Relaxed surfaces of MoO7Ca7 (P4/nmm)

Miller indices refer to the conventional cell with roughly a = 3.4 Å, c = 36.7 Å. A slab's termination, or an adsorbate's site, needn't be the most stable one. Unless it was free, the lattice is the bulk crystal's, which may come from another functional.

A (001) slab with Ca5Mo5O3 beyond the crystal's formula (54 Ca, 12 Mo and 52 O atoms), relaxed in r2SCAN:
118
Lattice="4.7788 0 0 0 4.7788 0 0 0 89.5486" pbc="T T F"
Mo 1.195 0 7.433
Mo 3.584 2.389 7.433
Mo 3.584 0 8.48
Mo 1.195 2.389 8.473
Ca 1.195 0 10.619
O 1.195 0 13.031
Ca 3.584 0 13.214
Ca 1.195 2.389 13.205
O 3.584 2.389 13.381
Ca 1.195 0 15.613
O 3.584 0 15.602
O 1.195 2.389 15.603
Ca 3.584 2.389 15.629
O 1.195 0 17.994
Ca 3.584 0 18.019
Ca 1.195 2.389 18.018
O 3.584 2.389 18.042
Ca 1.195 0 20.42
O 3.584 0 20.417
O 1.195 2.389 20.417
Ca 3.584 2.389 20.423
O 1.195 0 22.815
Ca 3.584 0 22.822
Ca 1.195 2.389 22.822
O 3.584 2.389 22.822
Ca 1.195 0 25.223
O 3.584 0 25.22
O 1.195 2.389 25.22
Ca 3.584 2.389 25.224
O 1.195 0 27.62
Ca 3.584 0 27.625
Ca 1.195 2.389 27.625
O 3.584 2.389 27.621
Ca 1.195 0 30.026
O 3.584 0 30.022
O 1.195 2.389 30.022
Ca 3.584 2.389 30.026
O 1.195 0 32.423
Ca 3.584 0 32.427
Ca 1.195 2.389 32.427
O 3.584 2.389 32.423
Ca 1.195 0 34.828
O 3.584 0 34.824
O 1.195 2.389 34.824
Ca 3.584 2.389 34.828
O 1.195 0 37.226
Ca 3.584 0 37.229
Ca 1.195 2.389 37.229
O 3.584 2.389 37.226
Ca 1.195 0 39.628
O 3.584 0 39.622
O 1.195 2.389 39.622
Ca 3.584 2.389 39.628
O 1.195 0 42.018
Ca 3.584 0 42.036
Ca 1.195 2.389 42.036
O 3.584 2.389 42.018
Mo 1.195 0 44.233
Mo 3.584 2.389 44.233
Mo 3.584 0 45.326
Mo 1.195 2.389 45.326
Ca 1.195 0 47.522
O 3.584 0 47.541
O 1.195 2.389 47.541
Ca 3.584 2.389 47.523
O 1.195 0 49.937
Ca 3.584 0 49.93
Ca 1.195 2.389 49.93
O 3.584 2.389 49.937
Ca 1.195 0 52.329
O 3.584 0 52.333
O 1.195 2.389 52.333
Ca 3.584 2.389 52.33
O 1.195 0 54.735
Ca 3.584 0 54.73
Ca 1.195 2.389 54.73
O 3.584 2.389 54.735
Ca 1.195 0 57.132
O 3.584 0 57.136
O 1.195 2.389 57.136
Ca 3.584 2.389 57.132
O 1.195 0 59.537
Ca 3.584 0 59.533
Ca 1.195 2.389 59.533
O 3.584 2.389 59.537
Ca 1.195 0 61.934
O 3.584 0 61.938
O 1.195 2.389 61.939
Ca 3.584 2.389 61.934
O 1.195 0 64.339
Ca 3.584 0 64.335
Ca 1.195 2.389 64.335
O 3.584 2.389 64.339
Ca 1.195 0 66.736
O 3.584 0 66.737
O 1.195 2.389 66.744
Ca 3.584 2.389 66.736
O 1.195 0 69.143
Ca 3.584 0 69.136
Ca 1.195 2.389 69.139
O 3.584 2.389 69.143
Ca 1.195 0 71.54
O 3.584 0 71.517
Ca 3.584 2.389 71.54
O 1.195 2.389 71.565
Ca 3.584 0 73.93
Ca 1.195 2.389 73.946
O 1.195 0 73.956
O 3.584 2.389 73.957
O 3.584 0 76.179
Ca 3.584 2.389 76.345
Ca 1.195 0 76.354
O 1.195 2.389 76.528
Ca 1.195 2.389 78.941
Mo 1.195 0 81.087
Mo 3.584 2.389 81.08
Mo 3.584 0 82.127
Mo 1.195 2.389 82.126

A (001) slab with Ca7Mo3O5 beyond the crystal's formula (28 Ca, 6 Mo and 26 O atoms), relaxed in r2SCAN:
60
Lattice="3.3791 0 0 0 3.3791 0 0 0 89.5486" pbc="T T F"
Mo 0.845 0.845 7.365
Mo 2.534 2.534 8.434
Ca 0.845 0.845 10.591
O 0.845 0.845 13.176
Ca 2.534 2.534 13.219
Ca 0.845 0.845 15.601
O 2.534 2.534 15.587
O 0.845 0.845 17.99
Ca 2.534 2.534 18.006
Ca 0.845 0.845 20.409
O 2.534 2.534 20.392
O 0.845 0.845 22.795
Ca 2.534 2.534 22.811
Ca 0.845 0.845 25.214
O 2.534 2.534 25.199
O 0.845 0.845 27.602
Ca 2.534 2.534 27.617
Ca 0.845 0.845 30.02
O 2.534 2.534 30.005
O 0.845 0.845 32.408
Ca 2.534 2.534 32.424
Ca 0.845 0.845 34.827
O 2.534 2.534 34.811
O 0.845 0.845 37.215
Ca 2.534 2.534 37.23
Ca 0.845 0.845 39.63
O 2.534 2.534 39.613
O 0.845 0.845 42.011
Ca 2.534 2.534 42.039
Mo 0.845 0.845 44.231
Mo 2.534 2.534 45.328
Ca 0.845 0.845 47.52
O 2.534 2.534 47.549
O 0.845 0.845 49.946
Ca 2.534 2.534 49.928
Ca 0.845 0.845 52.329
O 2.534 2.534 52.345
O 0.845 0.845 54.748
Ca 2.534 2.534 54.732
Ca 0.845 0.845 57.135
O 2.534 2.534 57.151
Ca 2.534 2.534 59.538
O 0.845 0.845 59.554
Ca 0.845 0.845 61.942
O 2.534 2.534 61.957
Ca 2.534 2.534 64.345
O 0.845 0.845 64.36
Ca 0.845 0.845 66.747
O 2.534 2.534 66.764
O 0.845 0.845 69.167
Ca 2.534 2.534 69.15
Ca 0.845 0.845 71.553
O 2.534 2.534 71.569
O 0.845 0.845 73.971
Ca 2.534 2.534 73.958
Ca 0.845 0.845 76.339
O 2.534 2.534 76.383
Ca 2.534 2.534 78.968
Mo 0.845 0.845 81.125
Mo 2.534 2.534 82.194

A (001) slab with Ca5Mo3O5 beyond the crystal's formula (26 Ca, 6 Mo and 26 O atoms), relaxed in r2SCAN:
58
Lattice="3.3791 0 0 0 3.3791 0 0 0 89.5486" pbc="T T F"
Mo 2.65 2.535 9.995
Mo 0.959 0.849 11.041
O 0.959 0.849 13.229
Ca 2.649 2.539 13.207
Ca 0.959 0.849 15.621
O 2.649 2.538 15.621
O 0.959 0.849 18.018
Ca 2.649 2.538 18.018
Ca 0.959 0.849 20.419
O 2.649 2.538 20.419
O 0.96 0.849 22.819
Ca 2.649 2.538 22.82
Ca 0.96 0.848 25.22
O 2.649 2.538 25.22
O 0.96 0.848 27.62
Ca 2.65 2.538 27.62
Ca 0.96 0.848 30.021
O 2.65 2.537 30.021
O 0.96 0.848 32.421
Ca 2.65 2.537 32.421
Ca 0.961 0.847 34.822
O 2.65 2.537 34.822
O 0.961 0.847 37.223
Ca 2.65 2.536 37.223
Ca 0.961 0.846 39.622
O 2.65 2.536 39.619
O 0.961 0.846 42.016
Ca 2.651 2.535 42.03
Mo 0.961 0.845 44.228
Mo 2.651 2.535 45.32
Ca 0.961 0.845 47.518
O 2.651 2.534 47.532
O 0.961 0.844 49.929
Ca 2.651 2.534 49.926
Ca 0.962 0.844 52.325
O 2.651 2.533 52.325
O 0.962 0.843 54.727
Ca 2.651 2.533 54.726
Ca 0.962 0.843 57.127
O 2.652 2.532 57.127
O 0.962 0.842 59.528
Ca 2.652 2.532 59.528
Ca 0.963 0.842 61.928
O 2.652 2.531 61.928
O 0.963 0.841 64.329
Ca 2.652 2.531 64.329
Ca 0.963 0.841 66.729
O 2.653 2.53 66.729
O 0.963 0.84 69.13
Ca 2.653 2.53 69.13
Ca 0.963 0.84 71.53
O 2.653 2.53 71.531
O 0.964 0.839 73.928
Ca 2.653 2.529 73.928
Ca 0.964 0.839 76.342
O 2.653 2.529 76.32
Mo 2.653 2.529 78.508
Mo 0.964 0.842 79.554

A (001) slab (14 Ca, 2 Mo and 14 O atoms), relaxed in r2SCAN:
30
Lattice="3.3791 0 0 0 3.3791 0 0 0 49.3365" pbc="T T F"
Ca 2.534 2.534 7.538
O 0.845 0.845 7.562
Ca 0.845 0.845 9.909
O 2.534 2.534 9.9
O 0.845 0.845 12.315
Ca 2.534 2.534 12.311
Ca 0.845 0.845 14.713
O 2.534 2.534 14.712
O 0.845 0.845 17.116
Ca 2.534 2.534 17.114
Ca 0.845 0.845 19.514
O 2.534 2.534 19.512
O 0.845 0.845 21.909
Ca 2.534 2.534 21.923
Mo 0.845 0.845 24.123
Mo 2.534 2.534 25.215
Ca 0.845 0.845 27.413
O 2.534 2.534 27.428
O 0.845 0.845 29.824
Ca 2.534 2.534 29.822
Ca 0.845 0.845 32.222
O 2.534 2.534 32.221
O 0.845 0.845 34.624
Ca 2.534 2.534 34.623
Ca 0.845 0.845 37.025
O 2.534 2.534 37.022
O 0.845 0.845 39.437
Ca 2.534 2.534 39.427
Ca 0.845 0.845 41.798
O 2.534 2.534 41.775
